Relaxed point defects in ZnBeTe2 (P-4m2)

Each is one defect in a periodic cell, named by the atoms that it adds and removes. Nearby atoms may have rearranged, and its site needn't be the most stable one. Unless it was free, the lattice is the bulk crystal's, which may come from another functional.

F in place of one Te atom (Be12FTe23Zn12, charge +1), relaxed in r2SCAN+rVV10:
48
Lattice="-4.1325 -8.265 -5.8986 4.1325 -8.265 5.8986 -8.265 4.1325 5.8986" pbc="T T T"
F -4.133 -6.206 -3.312
Be -5.665 -6.213 -2.798
Be -2.581 -6.211 -2.828
Te -2.142 -12.42 -1.672
Te -6.149 -8.282 -1.552
Te -2.124 -8.301 -1.593
Te -2.114 -4.119 -1.595
Te -6.14 -4.136 -1.543
Zn -0.02 -8.273 -0.024
Zn -8.243 -4.122 0.034
Zn -0.018 -4.146 -0.022
Zn -4.121 -8.324 0.075
Zn -4.111 -4.062 0.079
Te -4.11 -10.384 1.624
Te -0.007 -10.384 1.594
Te -8.271 -6.209 1.582
Te -4.114 -6.198 1.586
Te -0.023 -6.214 1.569
Te -8.512 -2.094 1.637
Te -0.048 -2.032 1.592
Te -4.201 -2.034 1.657
Be -6.208 -10.35 2.9
Be -10.349 -6.192 2.904
Be -6.183 -6.201 2.917
Be -6.34 -2.077 2.947
Be -2.062 -10.362 2.995
Be -2.073 -6.217 2.969
Be -2.118 -2.064 2.988
Te -6.115 -12.417 4.238
Te 2.003 -8.283 4.223
Te -6.143 -8.293 4.262
Te -2.045 -8.287 4.324
Te -6.229 -4.152 4.287
Te -2.055 -4.149 4.312
Te -6.226 0 4.275
Zn -8.286 -7.874 5.539
Zn -4.107 -8.334 5.936
Zn 0.003 -8.252 5.943
Zn -4.146 -4.165 5.873
Zn -0.007 -4.186 5.936
Zn -4.158 0.013 5.863
Te -4.122 -2.076 7.441
Te -4.056 -6.227 7.47
Te 0.272 -6.214 7.518
Be -6.154 -6.241 8.789
Be -1.909 -6.234 8.781
Be -6.182 -2.084 8.762
Zn -4.125 -4.571 11.412

F in place of one Te atom (Be12FTe23Zn12, atomic moments summing to 0.4 μB), loosely relaxed in r2SCAN+rVV10:
48
Lattice="-4.1325 -8.265 -5.8986 4.1325 -8.265 5.8986 -8.265 4.1325 5.8986" pbc="T T T"
F -4.138 -6.204 -3.213
Be -2.106 -10.329 -3.001
Be -5.698 -6.206 -2.799
Be -2.568 -6.208 -2.813
Te -2.093 -12.426 -1.68
Te -6.16 -8.287 -1.557
Te -2.109 -8.307 -1.592
Te -2.1 -4.11 -1.589
Te -6.153 -4.125 -1.544
Zn -0.013 -8.35 -0.009
Zn -8.282 -4.12 0.006
Zn -0.013 -4.079 -0.004
Zn -4.122 -8.32 0.057
Zn -4.112 -4.072 0.067
Te 0.008 -10.518 1.518
Te -0.028 -6.219 1.526
Te -0.037 -1.909 1.521
Te -4.086 -10.388 1.596
Te -8.285 -6.208 1.573
Te -4.129 -6.203 1.59
Te -8.498 -2.08 1.621
Te -4.191 -2.033 1.64
Be -6.168 -10.36 2.902
Be -6.213 -6.217 2.928
Be -2.063 -6.22 2.946
Be -6.332 -2.072 2.937
Be -2.071 -2.053 2.948
Be -2.013 -10.369 2.954
Te 2.044 -8.279 4.209
Te -6.18 -12.411 4.25
Te -6.189 -8.307 4.253
Te -2.036 -8.291 4.3
Te -6.228 -4.153 4.28
Te -2.041 -4.142 4.282
Te -6.231 0.006 4.275
Zn -8.283 -12.184 5.776
Zn -8.28 -8.515 5.784
Zn -4.134 -8.323 5.885
Zn 0.038 -8.249 5.902
Zn -4.131 -4.155 5.854
Zn 0.03 -4.194 5.895
Zn -4.16 0.001 5.868
Te -4.121 -2.083 7.446
Te -4.069 -6.223 7.452
Te 0.252 -6.215 7.517
Be -6.176 -6.237 8.78
Be -1.947 -6.217 8.792
Be -6.219 -2.085 8.765

F in place of one Te atom (Be24FTe47Zn24, charge -1), loosely relaxed in r2SCAN+rVV10:
96
Lattice="0 8.265 11.7972 8.265 -12.3975 0 8.265 12.3975 0" pbc="T T T"
Zn 8.268 -11.57 0.023
Zn 8.278 -9.106 0.019
Zn 4.139 -4.134 0.016
Zn 12.398 -4.129 0.015
Zn 4.08 0.046 0.023
Zn 8.274 -0.018 0.016
Zn 12.459 0.048 0.019
Zn 4.085 4.079 0.005
Zn 12.47 4.076 0.005
Zn 8.269 4.154 0.012
Zn 8.269 8.457 0.048
Zn 8.272 -4.32 0.051
Te 8.271 -6.523 1.5
Te 8.268 10.653 1.503
Te 4.122 -2.053 1.593
Te 8.272 -2.144 1.566
Te 12.419 -2.051 1.592
Te 8.271 2.074 1.603
Te 4.125 6.179 1.583
Te 12.421 6.175 1.586
Te 8.269 6.277 1.562
Te 3.92 2.074 1.665
Te 12.622 2.067 1.667
F 8.272 -10.319 2.872
Be 6.262 -6.238 2.912
Be 10.283 -6.239 2.907
Be 6.199 -2.081 2.932
Be 10.34 -2.079 2.934
Be 6.11 2.072 2.911
Be 10.428 2.07 2.912
Be 6.202 6.216 2.925
Be 10.338 6.215 2.924
Be 6.259 10.372 2.912
Be 10.276 10.37 2.911
Be 1.582 2.073 3.173
Be 14.966 2.072 3.186
Te 6.213 -4.16 4.273
Te 10.327 -4.162 4.27
Te 6.189 0.005 4.272
Te 10.35 0.005 4.28
Te 6.199 4.139 4.278
Te 10.343 4.139 4.278
Te 6.223 8.287 4.268
Te 10.311 8.286 4.269
Te 2.048 4.161 4.375
Te 14.49 4.166 4.376
Te 6.234 12.37 4.369
Te 10.306 12.373 4.363
Zn 8.269 -4.124 5.883
Zn 4.146 0.018 5.903
Zn 8.266 0 5.865
Zn 12.393 0.019 5.91
Zn 4.162 4.122 5.916
Zn 8.27 4.127 5.874
Zn 12.381 4.132 5.909
Zn 4.143 8.255 5.86
Zn 8.266 8.255 5.894
Zn 12.392 8.251 5.859
Zn 8.27 12.348 5.99
Zn 8.268 16.587 5.991
Te 8.269 -6.149 7.536
Te 8.27 -2.055 7.466
Te 4.145 2.065 7.517
Te 8.273 2.066 7.47
Te 12.397 2.076 7.512
Te 4.146 6.206 7.492
Te 8.269 6.189 7.493
Te 12.396 6.208 7.495
Te 4.158 10.321 7.459
Te 8.27 10.282 7.545
Te 12.38 10.32 7.452
Te 8.269 14.466 7.531
Be 6.162 -2.063 8.817
Be 10.372 -2.069 8.822
Be 6.223 2.05 8.866
Be 10.321 2.049 8.863
Be 2.077 6.23 8.874
Be 6.205 6.199 8.872
Be 10.331 6.197 8.871
Be 14.459 6.23 8.875
Be 6.191 10.313 8.875
Be 10.346 10.314 8.875
Be 6.198 14.466 8.89
Be 10.337 14.461 8.892
Te 6.248 -0.025 10.187
Te 10.304 -0.023 10.187
Te 6.216 4.119 10.222
Te 10.327 4.118 10.217
Te 2.065 4.155 10.224
Te 14.472 4.157 10.226
Te 2.042 8.291 10.203
Te 6.186 8.261 10.245
Te 10.358 8.259 10.24
Te 14.496 8.299 10.194
Te 6.186 12.383 10.231
Te 10.357 12.38 10.237

F in place of one Te atom (Be12FTe23Zn12, charge +1), loosely relaxed in HSE06:
48
Lattice="-4.1325 -8.265 -5.8986 4.1325 -8.265 5.8986 -8.265 4.1325 5.8986" pbc="T T T"
F -4.132 -6.207 -3.29
Be -5.664 -6.212 -2.79
Be -2.58 -6.213 -2.82
Te -2.162 -12.41 -1.689
Te -6.155 -8.281 -1.569
Te -2.132 -8.304 -1.599
Te -6.153 -4.136 -1.556
Te -2.122 -4.121 -1.596
Zn -8.245 -4.12 0.045
Zn -4.131 -8.322 0.08
Zn -4.122 -4.076 0.087
Te 0.003 -10.371 1.599
Te -8.275 -6.218 1.59
Te -4.115 -6.206 1.617
Te -0.013 -6.204 1.584
Te -0.047 -2.055 1.605
Te -4.105 -10.374 1.651
Te -8.506 -2.084 1.653
Te -4.201 -2.041 1.675
Be -6.212 -10.354 2.896
Be -10.346 -6.185 2.9
Be -6.192 -6.196 2.915
Be -6.339 -2.076 2.949
Be -2.051 -10.364 2.993
Be -2.066 -6.217 2.966
Be -2.116 -2.061 2.986
Te -6.096 -12.421 4.214
Te -6.122 -8.292 4.228
Te 1.999 -8.29 4.202
Te -2.059 -8.287 4.305
Te -6.223 -4.149 4.269
Te -2.056 -4.146 4.287
Te -6.204 -0.002 4.263
Zn -8.276 -7.859 5.522
Zn -8.25 3.669 5.506
Zn -4.112 -8.325 5.938
Zn -0.003 -8.257 5.946
Zn -4.145 -4.153 5.862
Zn -0.021 -4.187 5.948
Zn -8.282 -4.13 5.87
Zn -8.274 -0.017 5.868
Zn -4.146 0.009 5.865
Te -4.064 -6.209 7.47
Te -4.126 -2.076 7.452
Te 0.263 -6.222 7.555
Be -6.15 -6.25 8.79
Be -1.928 -6.239 8.78
Be -6.178 -2.082 8.768

F in place of one Te atom (Be12FTe23Zn12, atomic moments summing to 0.4 μB), relaxed in HSE06:
48
Lattice="-4.1325 -8.265 -5.8986 4.1325 -8.265 5.8986 -8.265 4.1325 5.8986" pbc="T T T"
F -4.131 -6.204 -3.182
Be -2.104 -10.325 -3.004
Be -5.69 -6.207 -2.781
Be -2.563 -6.206 -2.793
Te -2.108 -12.428 -1.703
Te -6.159 -8.291 -1.567
Te -2.11 -8.312 -1.6
Te -6.161 -4.124 -1.556
Te -2.108 -4.103 -1.591
Zn -0.01 -8.345 -0.011
Zn -8.289 -4.106 0.009
Zn -0.008 -4.073 -0.008
Zn -4.119 -8.331 0.067
Zn -4.125 -4.076 0.079
Te 0.015 -10.514 1.526
Te -0.028 -6.212 1.537
Te -0.034 -1.913 1.535
Te -4.083 -10.397 1.616
Te -8.284 -6.201 1.584
Te -4.131 -6.212 1.609
Te -8.495 -2.076 1.644
Te -4.185 -2.027 1.658
Be -6.168 -10.358 2.895
Be -2.006 -10.375 2.947
Be -6.216 -6.216 2.928
Be -2.061 -6.221 2.941
Be -6.329 -2.07 2.934
Be -2.065 -2.053 2.948
Te -6.169 -12.407 4.228
Te -6.175 -8.31 4.235
Te 2.029 -8.281 4.192
Te -2.04 -8.296 4.274
Te -6.227 -4.15 4.259
Te -2.044 -4.145 4.263
Te -6.22 0.006 4.257
Zn -8.283 -12.183 5.765
Zn -8.284 -8.521 5.767
Zn -4.134 -4.15 5.85
Zn -4.125 -8.331 5.886
Zn 0.025 -8.243 5.906
Zn 0.024 -4.201 5.896
Zn -4.156 0.004 5.872
Te -4.073 -6.224 7.456
Te 0.246 -6.214 7.544
Te -4.122 -2.081 7.457
Be -6.174 -6.24 8.777
Be -1.958 -6.216 8.789
Be -6.221 -2.088 8.76

F in place of one Te atom (Be12FTe23Zn12, charge -1), relaxed in HSE06:
48
Lattice="-4.1325 -8.265 -5.8986 4.1325 -8.265 5.8986 -8.265 4.1325 5.8986" pbc="T T T"
Be -2.138 -10.312 -3.03
F -4.112 -6.179 -3.041
Be -5.685 -6.187 -2.737
Be -2.535 -6.181 -2.747
Te -2.057 -12.409 -1.733
Te -6.16 -8.284 -1.56
Te -2.081 -8.309 -1.595
Te -2.095 -4.062 -1.577
Te -6.172 -4.095 -1.548
Zn -0.05 -15.733 -0.061
Zn 0.004 -8.412 0.023
Zn -8.348 -4.087 -0.029
Zn -0.003 -3.986 0.024
Zn -4.101 -8.324 0.055
Zn -4.128 -4.052 0.074
Te 0.026 -10.63 1.473
Te -0.031 -6.202 1.499
Te -0.034 -1.78 1.486
Te -4.067 -10.396 1.588
Te -8.295 -6.174 1.563
Te -4.131 -6.199 1.593
Te -8.501 -2.051 1.625
Te -4.183 -1.997 1.647
Be -1.966 -10.374 2.902
Be -6.143 -10.349 2.886
Be -6.224 -6.217 2.916
Be -2.048 -6.212 2.918
Be -6.334 -2.052 2.924
Be -2.028 -2.027 2.913
Te -6.236 -12.397 4.219
Te -6.225 -8.295 4.222
Te -2.023 -8.292 4.247
Te 2.072 -8.276 4.168
Te -6.234 -4.141 4.249
Te -2.009 -4.127 4.233
Te -6.232 0.031 4.246
Zn -8.293 -9.086 5.827
Zn -4.152 -8.313 5.824
Zn -4.111 -4.14 5.814
Zn 0.066 -8.224 5.859
Zn 0.082 -4.198 5.851
Zn -4.168 0.016 5.865
Te -4.075 -6.217 7.423
Te -4.118 -2.078 7.431
Te 0.245 -6.205 7.527
Be -6.203 -6.22 8.745
Be -6.245 -2.078 8.748
Be -1.962 -6.182 8.77

Al in place of one Be atom (AlBe11Te24Zn12, charge +1), loosely relaxed in r2SCAN+rVV10:
48
Lattice="-4.1325 -8.265 -5.8986 4.1325 -8.265 5.8986 -8.265 4.1325 5.8986" pbc="T T T"
Be -6.248 -6.204 -2.937
Te -2.087 -12.402 -1.608
Te -6.201 -8.263 -1.606
Te -6.203 -4.136 -1.617
Te -2.075 -8.365 -1.51
Te -2.067 -4.031 -1.507
Zn -4.204 -8.26 0.042
Zn -8.271 -4.193 -0.034
Zn -4.204 -4.123 0.037
Te -0.106 -14.462 1.504
Te -8.148 -2.063 1.513
Te -4.141 -10.338 1.597
Te 0 -10.335 1.603
Te -8.256 -6.207 1.597
Te -4.13 -6.188 1.598
Te 0.005 -6.2 1.603
Te -4.119 -2.056 1.604
Te 0.007 -2.049 1.603
Be -6.198 -10.334 2.95
Be -2.075 -10.324 2.945
Be -10.323 -6.239 2.928
Al -10.329 -2.065 2.945
Be -6.189 -6.199 2.955
Be -2.059 -6.191 2.951
Be -6.142 -2.063 2.989
Be -2.056 -2.072 2.959
Te -6.203 -12.399 4.295
Te -6.202 -8.266 4.301
Te -2.047 -8.259 4.285
Te 2.044 -8.257 4.288
Te -6.193 -4.135 4.308
Te -2.066 -4.132 4.3
Te -6.201 0.006 4.308
Zn -0.007 -8.264 5.905
Zn -8.277 -8.203 5.852
Zn -4.118 -8.205 5.855
Zn -8.211 -4.13 5.939
Zn -4.121 -4.133 5.906
Zn -0.014 -4.134 5.902
Zn -8.211 0.001 5.947
Zn -4.127 -0.01 5.902
Te -4.135 -6.2 7.496
Te -0.019 -6.199 7.489
Te -4.127 -2.069 7.493
Be -6.198 -6.161 8.828
Be -2.07 -6.201 8.849
Be -6.187 -2.064 8.843
Zn -4.145 -4.181 11.747

Al in place of one Be atom (AlBe11Te24Zn12, charge -1), relaxed in r2SCAN+rVV10:
48
Lattice="-4.1325 -8.265 -5.8986 4.1325 -8.265 5.8986 -8.265 4.1325 5.8986" pbc="T T T"
Be -2.049 -10.313 -2.856
Be -6.307 -6.252 -2.921
Te -2.052 -8.229 -1.67
Te -2.087 -12.411 -1.599
Te -6.186 -8.298 -1.557
Te -6.219 -4.162 -1.606
Te -2.063 -3.997 -1.421
Zn -0.011 -12.432 0.007
Zn -8.239 -8.295 0.035
Zn -4.029 -8.308 -0.05
Zn -0.087 -8.305 -0.043
Zn -8.249 -4.183 0.021
Zn -4.202 -4.135 0.036
Zn -0.049 -0.036 -0.001
Te -0.214 -14.528 1.581
Te -4.153 -10.35 1.589
Te -0.047 -10.334 1.609
Te -8.263 -6.232 1.618
Te -4.115 -6.235 1.572
Te 0.001 -6.234 1.578
Te -8.039 -2.149 1.597
Te -4.07 -2.068 1.623
Te 0.05 -2.065 1.63
Be -6.206 -10.361 2.941
Be -6.173 -6.222 2.925
Be -2.052 -6.217 2.934
Be -2.098 -10.341 2.951
Be 2.044 -10.332 2.975
Be 2.048 -6.198 2.96
Be -6.074 -2.103 3.007
Be -2.014 -2.08 2.965
Te -6.214 -8.291 4.244
Te -2.081 -8.273 4.291
Te 2.038 -8.247 4.285
Te -6.191 -4.183 4.336
Te -2.063 -4.159 4.303
Te -6.176 -0.018 4.339
Te -6.21 -12.395 4.354
Zn -4.156 -8.315 5.918
Zn -0.024 -8.282 5.897
Zn -4.124 -4.175 5.91
Zn -0.006 -4.155 5.908
Zn -8.209 0.007 5.961
Te -4.103 -6.219 7.53
Te -0.065 -6.219 7.505
Te -4.145 -2.109 7.502
Al -6.197 -8.852 7.766
Be -2.067 -6.198 8.903

Al in place of one Be atom (AlBe11Te24Zn12, atomic moments summing to 0.3 μB), loosely relaxed in r2SCAN+rVV10:
48
Lattice="-4.1325 -8.265 -5.8986 4.1325 -8.265 5.8986 -8.265 4.1325 5.8986" pbc="T T T"
Be -6.23 -6.208 -2.94
Al -2.069 -6.2 -2.845
Te -2.086 -12.437 -1.602
Te -6.193 -8.267 -1.601
Te -6.193 -4.143 -1.605
Te -2.071 -8.474 -1.526
Te -2.066 -3.933 -1.515
Zn -4.173 -8.286 0.033
Zn -8.272 -4.183 -0.022
Zn -4.177 -4.113 0.034
Te -0.084 -14.462 1.521
Te -8.183 -2.067 1.534
Te -4.141 -10.349 1.607
Te -0.001 -10.339 1.605
Te -8.257 -6.216 1.595
Te -4.121 -6.198 1.586
Te 0.003 -6.206 1.591
Te -4.125 -2.054 1.612
Te 0.009 -2.059 1.602
Be -10.323 -6.295 2.929
Be -6.188 -6.204 2.947
Be -2.053 -6.198 2.945
Be -6.206 -10.344 2.953
Be -2.069 -10.331 2.954
Be -6.164 -2.066 2.985
Be -2.053 -2.073 2.955
Te -6.208 -12.405 4.303
Te -6.204 -8.271 4.294
Te -2.054 -8.26 4.292
Te 2.045 -8.236 4.294
Te -6.199 -4.139 4.305
Te -2.067 -4.137 4.294
Te -6.21 -0.001 4.309
Zn -0.005 -8.264 5.904
Zn -8.274 -8.214 5.861
Zn -4.134 -8.222 5.87
Zn -8.233 -4.144 5.931
Zn -4.125 -4.14 5.903
Zn -0.014 -4.135 5.898
Zn -8.231 0 5.942
Zn -4.13 -0.017 5.897
Zn -8.278 4.089 5.864
Te -4.135 -6.199 7.501
Te -0.015 -6.2 7.493
Te -4.133 -2.076 7.493
Be -6.2 -6.119 8.833
Be -2.071 -6.204 8.852
Be -6.193 -2.071 8.851

Al in place of one Be atom (AlBe11Te24Zn12, charge +1), relaxed in HSE06:
48
Lattice="-4.1325 -8.265 -5.8986 4.1325 -8.265 5.8986 -8.265 4.1325 5.8986" pbc="T T T"
Be -6.258 -6.206 -2.931
Te -2.082 -12.408 -1.621
Te -6.207 -8.267 -1.615
Te -6.199 -4.136 -1.627
Te -2.068 -8.387 -1.514
Te -2.067 -4.011 -1.515
Zn -4.199 -8.266 0.047
Zn -8.268 -4.191 -0.037
Zn -4.197 -4.129 0.046
Te -0.127 -14.464 1.51
Te -8.135 -2.062 1.518
Te -4.139 -10.342 1.616
Te -0.004 -10.334 1.617
Te -8.26 -6.202 1.612
Te -4.13 -6.195 1.62
Te 0.005 -6.196 1.619
Te -4.117 -2.053 1.617
Te 0.004 -2.056 1.619
Be -6.201 -10.335 2.947
Be -2.076 -10.325 2.948
Be -10.325 -6.248 2.926
Al -10.33 -2.066 2.945
Be -6.194 -6.198 2.953
Be -2.058 -6.192 2.954
Be -6.139 -2.063 2.989
Be -2.058 -2.073 2.96
Te -6.2 -12.4 4.277
Te -6.201 -8.266 4.276
Te -2.057 -8.26 4.274
Te 2.051 -8.256 4.278
Te -6.19 -4.134 4.287
Te -2.07 -4.133 4.286
Te -6.195 0.005 4.289
Zn -8.271 -8.204 5.85
Zn -8.268 4.075 5.849
Zn -0.007 -8.261 5.899
Zn -4.129 -8.201 5.855
Zn -8.203 -4.127 5.938
Zn -4.125 -4.123 5.903
Zn -0.012 -4.13 5.896
Zn -8.204 0.001 5.942
Zn -4.133 -0.005 5.906
Te -4.136 -6.191 7.509
Te -0.022 -6.196 7.5
Te -4.13 -2.064 7.51
Be -6.198 -6.151 8.824
Be -2.072 -6.202 8.846
Be -6.187 -2.067 8.845

Al in place of one Be atom (AlBe11Te24Zn12, atomic moments summing to 0.4 μB), relaxed in HSE06:
48
Lattice="-4.1325 -8.265 -5.8986 4.1325 -8.265 5.8986 -8.265 4.1325 5.8986" pbc="T T T"
Be -6.233 -6.209 -2.944
Al -2.068 -6.202 -2.695
Te -2.077 -12.48 -1.615
Te -6.193 -8.273 -1.618
Te -6.193 -4.147 -1.617
Te -2.069 -8.614 -1.527
Te -2.079 -3.792 -1.52
Zn -4.152 -8.304 0.021
Zn -8.267 -4.168 -0.014
Zn -4.157 -4.101 0.029
Te -0.079 -14.469 1.56
Te -4.149 -10.356 1.635
Te 0.002 -10.337 1.619
Te -8.257 -6.225 1.599
Te -4.111 -6.205 1.579
Te -0.011 -6.197 1.566
Te -8.19 -2.067 1.556
Te 0.011 -2.068 1.625
Te -4.131 -2.043 1.633
Be -10.32 -6.369 2.927
Be -6.185 -6.205 2.928
Be -2.052 -6.206 2.934
Be -6.214 -10.343 2.958
Be -2.068 -10.336 2.953
Be -6.174 -2.061 2.971
Be -2.054 -2.076 2.953
Te -6.208 -12.406 4.29
Te -6.198 -8.263 4.277
Te -2.063 -8.264 4.277
Te 2.057 -8.192 4.282
Te -6.2 -4.139 4.276
Te -2.059 -4.142 4.274
Te -6.206 0.001 4.288
Zn -0.002 -8.262 5.897
Zn -8.264 -8.244 5.881
Zn -4.135 -8.232 5.885
Zn -8.247 -4.159 5.906
Zn -4.125 -4.124 5.882
Zn -0.002 -4.14 5.9
Zn -8.255 0.029 5.908
Zn -4.126 -0.016 5.889
Zn -8.268 4.098 5.885
Te -4.14 -6.174 7.501
Te -0.023 -6.204 7.514
Te -4.135 -2.073 7.501
Be -2.082 -6.201 8.847
Be -6.201 -6.04 8.829
Be -6.206 -2.071 8.829

Al in place of one Be atom (AlBe11Te24Zn12, charge -1), loosely relaxed in HSE06:
48
Lattice="-4.1325 -8.265 -5.8986 4.1325 -8.265 5.8986 -8.265 4.1325 5.8986" pbc="T T T"
Be -2.05 -10.332 -2.865
Be -6.318 -6.251 -2.924
Te -2.055 -8.269 -1.668
Te -2.088 -12.421 -1.616
Te -6.201 -8.296 -1.573
Te -6.223 -4.163 -1.624
Te -2.057 -3.942 -1.413
Zn -0.015 -12.426 -0.004
Zn -8.249 -8.289 0.037
Zn -4.04 -8.316 -0.042
Zn -0.073 -8.317 -0.046
Zn -8.25 -4.172 0.014
Zn -4.205 -4.137 0.045
Zn -0.04 -0.039 -0.009
Te -0.245 -14.523 1.57
Te -4.151 -10.356 1.613
Te -0.045 -10.345 1.625
Te -8.261 -6.225 1.627
Te -4.121 -6.238 1.598
Te 0.001 -6.244 1.593
Te -8.01 -2.13 1.594
Te -4.062 -2.068 1.638
Te 0.042 -2.064 1.645
Be -6.21 -10.356 2.939
Be -6.181 -6.228 2.932
Be -2.051 -6.214 2.935
Be -2.094 -10.339 2.954
Be 2.043 -10.309 2.971
Be 2.05 -6.202 2.956
Be -6.063 -2.103 3.007
Be -2.015 -2.082 2.971
Te -6.213 -8.295 4.235
Te -6.202 -12.392 4.329
Te -2.078 -8.269 4.278
Te 2.043 -8.239 4.281
Te -6.174 -4.184 4.315
Te -2.068 -4.16 4.295
Te -6.172 -0.015 4.317
Zn -4.153 -8.309 5.903
Zn -0.016 -8.28 5.902
Zn -4.123 -4.179 5.918
Zn 0.002 -4.156 5.909
Zn -8.195 0.001 5.968
Te -4.111 -6.238 7.541
Te -0.077 -6.216 7.523
Te -4.146 -2.103 7.513
Al -6.197 -8.862 7.772
Be -2.08 -6.197 8.899

Rh in place of one Zn atom (Be12RhTe24Zn11, charge +1, atomic moments summing to 1.5 μB), loosely relaxed in r2SCAN+rVV10:
48
Lattice="-4.1325 -8.265 -5.8986 4.1325 -8.265 5.8986 -8.265 4.1325 5.8986" pbc="T T T"
Be -6.222 -6.24 -2.948
Te -2.086 -12.397 -1.609
Te -6.204 -8.271 -1.586
Te -2.063 -8.264 -1.576
Te -6.201 -4.154 -1.626
Te -2.094 -4.147 -1.6
Zn -8.271 -8.262 0.007
Zn -4.14 -8.259 0.008
Zn -8.252 -4.134 0.01
Zn -4.161 -4.137 0.005
Rh -0.008 -0.01 0.002
Te 0.041 -14.505 1.599
Te -0.001 -10.358 1.581
Te -4.123 -10.335 1.581
Te -8.263 -6.196 1.592
Te -4.131 -6.196 1.59
Te 0.015 -6.183 1.599
Te -8.243 -2.064 1.59
Te -4.153 -2.069 1.589
Te -0.046 -2.03 1.617
Be -6.183 -10.279 2.922
Be -2.066 -10.344 2.939
Be -2.064 -6.195 2.944
Be -10.304 -6.166 2.957
Be -6.189 -6.183 2.95
Be -10.271 -2.091 2.966
Be -6.197 -2.059 2.964
Be -2.127 -2.061 2.978
Te -6.197 -12.348 4.294
Te -2.055 -8.271 4.277
Te 2.052 -8.303 4.287
Te -6.183 -8.248 4.3
Te -6.194 -4.124 4.306
Te -2.066 -4.136 4.297
Te -6.202 0.02 4.308
Zn -8.262 -8.286 5.851
Zn -4.112 -8.27 5.896
Zn -0.025 -8.27 5.907
Zn -8.249 -4.129 5.897
Zn -4.131 -4.136 5.898
Zn -0.011 -4.132 5.897
Zn -8.275 0.023 5.866
Te -4.129 -6.202 7.485
Te -0.004 -6.195 7.481
Te -4.114 -2.066 7.485
Be -6.194 -6.254 8.811
Be -2.08 -6.198 8.84
Be -6.164 -2.049 8.828

Rh in place of one Zn atom (Be12RhTe24Zn11, charge +3), loosely relaxed in r2SCAN+rVV10:
48
Lattice="-4.1325 -8.265 -5.8986 4.1325 -8.265 5.8986 -8.265 4.1325 5.8986" pbc="T T T"
Be -6.292 -6.245 -2.939
Te -2.091 -12.359 -1.605
Te -6.204 -8.278 -1.614
Te -2.084 -8.274 -1.59
Te -6.217 -4.162 -1.631
Te -2.115 -4.172 -1.611
Zn -4.153 -12.361 0.003
Zn -4.159 -8.264 0.008
Zn -4.165 -4.156 0.006
Rh -0.022 -0.007 0.002
Zn -8.206 -4.154 0.074
Te -0.021 -14.469 1.519
Te 0.003 -2.058 1.525
Te -4.146 -10.336 1.626
Te 0.007 -10.332 1.622
Te -8.228 -6.227 1.599
Te -4.111 -6.208 1.587
Te 0.032 -6.199 1.622
Te -8.253 -2.062 1.588
Te -4.151 -2.089 1.572
Be -6.222 -10.245 2.947
Be -10.245 -6.157 2.947
Be -2.051 -6.176 2.944
Be -10.277 -2.118 2.943
Be -2.134 -2.042 2.947
Be -2.074 -10.337 2.956
Be -6.147 -6.177 2.95
Be -6.191 -2.09 2.957
Te -2.03 -8.255 4.273
Te -6.152 -8.236 4.311
Te -6.198 -4.135 4.306
Te -2.048 -4.111 4.272
Te -6.186 -0.024 4.297
Te -6.241 -12.4 4.371
Te 2.075 -8.254 4.35
Zn -8.242 -8.196 5.813
Zn -8.273 -0.074 5.807
Zn -4.08 -8.266 5.901
Zn -8.256 -4.129 5.876
Zn -4.122 -4.117 5.877
Zn -4.132 -0.012 5.899
Zn -0.067 -8.257 5.979
Te -4.135 -6.19 7.486
Te -0.049 -6.16 7.496
Te -4.11 -2.069 7.502
Be -6.168 -6.285 8.816
Be -6.146 -1.978 8.818
Be -2.126 -6.264 8.851

Rh in place of one Zn atom (Be12RhTe24Zn11, charge -1, atomic moments summing to 1.6 μB), loosely relaxed in r2SCAN+rVV10:
48
Lattice="-4.1325 -8.265 -5.8986 4.1325 -8.265 5.8986 -8.265 4.1325 5.8986" pbc="T T T"
Be -2.102 -10.342 -2.924
Be -6.181 -6.189 -2.942
Be -2.102 -6.182 -2.95
Te -2.038 -12.423 -1.596
Te -6.207 -8.252 -1.575
Te -2.055 -8.254 -1.594
Te -6.212 -4.124 -1.583
Te -2.075 -4.111 -1.587
Zn 0.011 -12.463 0.036
Zn -4.102 -12.41 -0.015
Zn -4.119 -8.252 -0.009
Zn -0.002 -8.267 0.016
Rh -12.247 -4.228 0.007
Zn -8.343 -4.127 -0.041
Zn -4.142 -4.115 0.008
Zn -0.025 -4.065 0.047
Te -0.021 -14.517 1.599
Te -4.092 -10.323 1.552
Te 0.014 -10.342 1.592
Te -8.305 -6.181 1.588
Te -4.143 -6.195 1.594
Te 0.004 -6.193 1.593
Te -8.296 -2.066 1.583
Te -4.141 -2.054 1.605
Te -0.067 -2.073 1.704
Be -6.173 -10.31 2.871
Be -2.05 -10.337 2.946
Be -6.224 -6.192 2.939
Be -6.222 -2.043 2.94
Be 2.075 -10.301 2.966
Be -2.063 -6.211 2.95
Be -2.097 -2.087 3.016
Te -6.169 -12.358 4.152
Te -6.215 -8.269 4.277
Te -2.048 -8.274 4.302
Te 2.149 -8.26 4.324
Te -2.073 -4.167 4.332
Te -6.216 -4.121 4.293
Te -6.235 0.03 4.297
Zn -4.143 -8.275 5.869
Zn 0.077 -8.275 5.859
Zn -4.148 -4.147 5.899
Zn -4.159 0.023 5.882
Te -4.141 -6.216 7.471
Te 0.031 -6.215 7.465
Te -4.143 -2.055 7.456
Be -2.046 -6.184 8.797
Be -6.191 -2.099 8.854
